Relaxed crystal structures

Ba5Ge3O (P4/ncc), relaxed in r2SCAN+rVV10:
{"group": "P4/ncc", "origin": 2, "cell": {"a": 8.476, "c": 16.549}, "sites": [["Ba", "4c", 0.25, 0.25, 0.2754], ["Ba", "16g", 0.4264, 0.904, 0.4071], ["Ge", "4c", 0.25, 0.25, 0.4839], ["Ge", "8f", 0.3512, 0.6488, 0.25], ["O", "4b", 0.75, 0.25, 0]]}

K5Tl3O (Immm), relaxed in r2SCAN+rVV10:
{"group": "Immm", "cell": {"a": 15.933, "b": 7.915, "c": 9.371}, "sites": [["K", "4g", 0, 0.2338, 0], ["K", "8m", 0.1198, 0, 0.2686], ["K", "8n", 0.2242, 0.2342, 0], ["Tl", "4h", 0, 0.276, 0.5], ["Tl", "8m", 0.3911, 0, 0.1936], ["O", "4e", 0.118, 0, 0]]}

Ba5Zn3O (P4/mmm), relaxed in r2SCAN+rVV10:
{"group": "P4/mmm", "cell": {"a": 4.037, "c": 17.274}, "sites": [["O", "1a", 0, 0, 0], ["Ba", "1c", 0.5, 0.5, 0], ["Ba", "2g", 0, 0, 0.1579], ["Zn", "2h", 0.5, 0.5, 0.2618], ["Ba", "2g", 0, 0, 0.3819], ["Zn", "1d", 0.5, 0.5, 0.5]]}

Ba5Zn3O (P4/nmm), relaxed in r2SCAN+rVV10:
{"group": "P4/nmm", "origin": 2, "cell": {"a": 4.035, "c": 35.748}, "sites": [["O", "2c", 0.25, 0.25, 0.0368], ["Ba", "2c", 0.25, 0.25, 0.9643], ["Ba", "2c", 0.25, 0.25, 0.1145], ["Zn", "2c", 0.25, 0.25, 0.8363], ["Ba", "2c", 0.25, 0.25, 0.2227], ["Zn", "2c", 0.25, 0.25, 0.7195], ["Ba", "2c", 0.25, 0.25, 0.3372], ["Zn", "2c", 0.25, 0.25, 0.6056], ["Ba", "2c", 0.25, 0.25, 0.4471]]}

Ba5Hg3O (P4/nmm), relaxed in r2SCAN+rVV10:
{"group": "P4/nmm", "origin": 2, "cell": {"a": 4.087, "c": 36.409}, "sites": [["O", "2c", 0.25, 0.25, 0.036], ["Ba", "2c", 0.25, 0.25, 0.9656], ["Ba", "2c", 0.25, 0.25, 0.111], ["Hg", "2c", 0.25, 0.25, 0.838], ["Ba", "2c", 0.25, 0.25, 0.2212], ["Hg", "2c", 0.25, 0.25, 0.7209], ["Ba", "2c", 0.25, 0.25, 0.3363], ["Hg", "2c", 0.25, 0.25, 0.6056], ["Ba", "2c", 0.25, 0.25, 0.4476]]}

Ba5Tl3O (P4/nmm), relaxed in r2SCAN:
{"group": "P4/nmm", "origin": 2, "cell": {"a": 4.214, "c": 37.57}, "sites": [["O", "2c", 0.25, 0.25, 0.0344], ["Ba", "2c", 0.25, 0.25, 0.9675], ["Ba", "2c", 0.25, 0.25, 0.1066], ["Tl", "2c", 0.25, 0.25, 0.8421], ["Ba", "2c", 0.25, 0.25, 0.2183], ["Tl", "2c", 0.25, 0.25, 0.7226], ["Ba", "2c", 0.25, 0.25, 0.3345], ["Tl", "2c", 0.25, 0.25, 0.6065], ["Ba", "2c", 0.25, 0.25, 0.448]]}

Ba5Hg3O (I4/mcm), relaxed in r2SCAN+rVV10:
{"group": "I4/mcm", "cell": {"a": 9.045, "c": 16.268}, "sites": [["Ba", "4c", 0, 0, 0], ["Ba", "16l", 0.1521, 0.6521, 0.1543], ["Hg", "4a", 0, 0, 0.25], ["Hg", "8h", 0.3693, 0.8693, 0], ["O", "4b", 0, 0.5, 0.25]]}

Ba5Hg3O (P4/mmm), relaxed in r2SCAN+rVV10:
{"group": "P4/mmm", "cell": {"a": 4.09, "c": 54.904}, "sites": [["Ba", "1a", 0, 0, 0], ["O", "1c", 0.5, 0.5, 0], ["O", "2g", 0, 0, 0.0488], ["Ba", "2h", 0.5, 0.5, 0.0468], ["Ba", "2g", 0, 0, 0.0976], ["Hg", "2h", 0.5, 0.5, 0.1315], ["Ba", "2g", 0, 0, 0.1704], ["Hg", "2h", 0.5, 0.5, 0.2085], ["Ba", "2g", 0, 0, 0.2463], ["Hg", "2h", 0.5, 0.5, 0.2847], ["Ba", "2g", 0, 0, 0.3198], ["Ba", "2h", 0.5, 0.5, 0.3884], ["Hg", "2g", 0, 0, 0.4236], ["Ba", "2h", 0.5, 0.5, 0.462], ["Hg", "1b", 0, 0, 0.5]]}
